Relaxed point defects in SrK2Br4 (I-42d)

Each is one defect in a periodic cell, named by the atoms that it adds and removes. Nearby atoms may have rearranged, and its site needn't be the most stable one. Unless it was free, the lattice is the bulk crystal's, which may come from another functional.

One Br vacancy (Br31K16Sr8, charge +1), relaxed in r2SCAN:
55
Lattice="-9.5815 9.5815 0 9.5815 9.5815 0 0 9.5815 -9.8459" pbc="T T T"
Br 6.562 18.514 -9.48
Br -3.056 18.596 -9.451
Br -6.573 19.802 -9.415
Br 2.962 19.775 -9.401
Br 0.409 16.572 -9.063
K -5.9 16.75 -8.654
K 3.773 16.725 -8.716
K 5.811 21.504 -8.646
K -3.747 21.602 -8.615
Br 2.975 13.71 -7.86
Br 3.001 23.298 -7.851
Br -3.063 14.939 -7.821
Br 6.573 15.012 -7.823
Sr -0.007 23.899 -7.379
Sr -0.065 14.093 -7.279
Br -0.651 11.161 -6.954
Br -0.528 20.713 -7.034
Br 0.619 7.728 -6.936
K -2.349 18.007 -6.286
K 2.443 10.62 -6.179
K 7.093 17.98 -6.163
K 2.495 20.332 -6.158
Br 3.881 17.307 -5.568
Br -4.091 11.326 -5.359
Br 5.481 11.361 -5.41
Br -5.382 17.378 -5.409
Sr -4.771 14.359 -5.003
Sr 4.794 14.369 -4.955
Br -1.696 15.042 -4.555
Br -7.795 13.725 -4.485
Br 1.771 13.703 -4.497
Br 7.802 15.007 -4.433
K 1.116 7.2 -3.789
K -1.098 11.986 -3.718
K -1.08 21.547 -3.712
K 1.166 16.742 -3.606
Br -1.76 18.503 -3.018
Br -1.724 8.931 -2.905
Br 1.779 10.235 -2.937
Br 1.818 19.805 -2.943
Sr 4.82 9.585 -2.52
Sr -4.759 9.636 -2.329
Br 4.24 16.176 -2.099
Br 4.001 6.582 -2.027
Br 5.462 12.579 -2.015
Br -4.096 12.654 -2.03
K -7.127 13.215 -1.255
K 2.444 13.328 -1.25
K -2.414 15.552 -1.27
K -2.305 5.933 -1.146
Br -0.643 12.781 -0.466
Br 0.673 16.215 -0.477
Br -0.569 3.126 -0.421
Sr -0.055 9.839 -0.212
Sr -0.006 0.025 0

One Br vacancy (Br31K16Sr8, charge -1), relaxed in r2SCAN:
55
Lattice="-9.5815 9.5815 0 9.5815 9.5815 0 0 9.5815 -9.8459" pbc="T T T"
Sr 0.008 19.094 -9.771
Br -3.076 18.542 -9.462
Br 3.065 19.847 -9.489
Br 6.578 18.517 -9.369
Br -6.616 19.817 -9.367
K -5.867 16.8 -8.605
K 3.638 16.81 -8.576
K -3.695 21.56 -8.609
K 5.915 21.556 -8.641
Br 3.046 13.74 -7.797
Br -3.035 14.985 -7.815
Br 6.583 15.02 -7.842
Br 3.007 23.336 -7.845
Sr 0.004 23.978 -7.37
Sr 0.066 14.653 -7.25
Br -0.628 11.432 -6.973
Br 0.663 7.801 -6.881
Br -0.665 21.038 -6.927
K -2.378 8.501 -6.174
K 2.382 10.687 -6.175
K -2.185 18.044 -6.218
K 2.325 20.113 -6.222
Br -4.183 11.344 -5.408
Br 5.423 11.356 -5.382
Br -5.345 17.392 -5.386
Br 4.19 17.383 -5.341
Sr -4.788 14.364 -5.008
Sr 4.774 14.366 -4.915
Br -7.781 13.734 -4.467
Br 7.794 14.999 -4.458
Br 1.787 13.708 -4.415
Br -1.836 14.958 -4.4
K 1.071 16.785 -3.777
K 1.102 7.16 -3.665
K -1.086 11.947 -3.71
K -1.082 21.539 -3.739
Br 1.79 10.189 -2.978
Br -1.766 8.917 -2.943
Br -1.784 18.528 -2.89
Br 1.804 19.8 -2.915
Sr -4.773 9.556 -2.5
Sr 4.784 9.584 -2.497
Br 4.142 6.586 -1.986
Br -4.18 12.56 -2
Br 5.405 12.61 -2.037
Br 4.144 16.141 -1.985
K 2.384 3.702 -1.199
K -2.388 5.858 -1.205
K 2.385 13.289 -1.211
K -2.415 15.452 -1.218
Br -0.669 2.971 -0.56
Br 0.645 6.528 -0.45
Br -0.637 12.57 -0.477
Br 0.622 16.157 -0.438
Sr -0.016 19.18 -0.045

One Br vacancy (Br31K16Sr8, atomic moments summing to 0.2 μB), relaxed in r2SCAN:
55
Lattice="-9.5815 9.5815 0 9.5815 9.5815 0 0 9.5815 -9.8459" pbc="T T T"
Br -3.027 18.545 -9.432
Br 6.567 18.522 -9.415
Br -6.58 19.805 -9.403
Br 2.977 19.797 -9.405
K -5.877 16.774 -8.628
K 3.727 16.767 -8.644
K 5.876 21.546 -8.64
K -3.712 21.562 -8.613
Br 3.025 13.733 -7.827
Br -3.021 14.988 -7.84
Br 6.585 15.007 -7.849
Br 3.016 23.316 -7.849
Sr 0.005 23.943 -7.39
Sr 0.02 14.444 -7.307
Br -0.628 11.358 -6.971
Br -0.602 20.888 -6.993
Br 0.646 7.772 -6.898
K -2.415 8.47 -6.175
K 2.4 10.653 -6.174
K -2.25 18.004 -6.213
K 2.407 20.233 -6.174
Br -4.144 11.347 -5.387
Br 5.447 11.356 -5.395
Br -5.367 17.392 -5.397
Br 4.084 17.363 -5.437
Sr -4.788 14.367 -4.985
Sr 4.775 14.367 -4.941
Br -7.797 13.725 -4.482
Br 1.783 13.698 -4.456
Br 7.79 15 -4.464
Br -1.813 14.98 -4.448
K 1.084 16.757 -3.75
K 1.087 7.157 -3.656
K -1.098 11.974 -3.733
K -1.082 21.54 -3.739
Br -1.767 8.939 -2.931
Br 1.772 10.205 -2.937
Br -1.774 18.519 -2.938
Br 1.794 19.793 -2.935
Sr 4.802 9.577 -2.519
Sr -4.79 9.59 -2.423
Br 4.105 6.58 -2.012
Br -4.162 12.59 -2.003
Br 5.417 12.58 -2.023
Br 4.179 16.152 -2.037
K 2.394 3.714 -1.22
K -2.37 5.863 -1.212
K 2.407 13.315 -1.239
K -2.408 15.485 -1.248
Br -0.637 3.017 -0.51
Br -0.643 12.66 -0.493
Br 0.649 16.18 -0.47
Br 0.617 6.637 -0.214
Sr -0.029 9.663 -0.135
Sr -0.007 19.18 -0.033
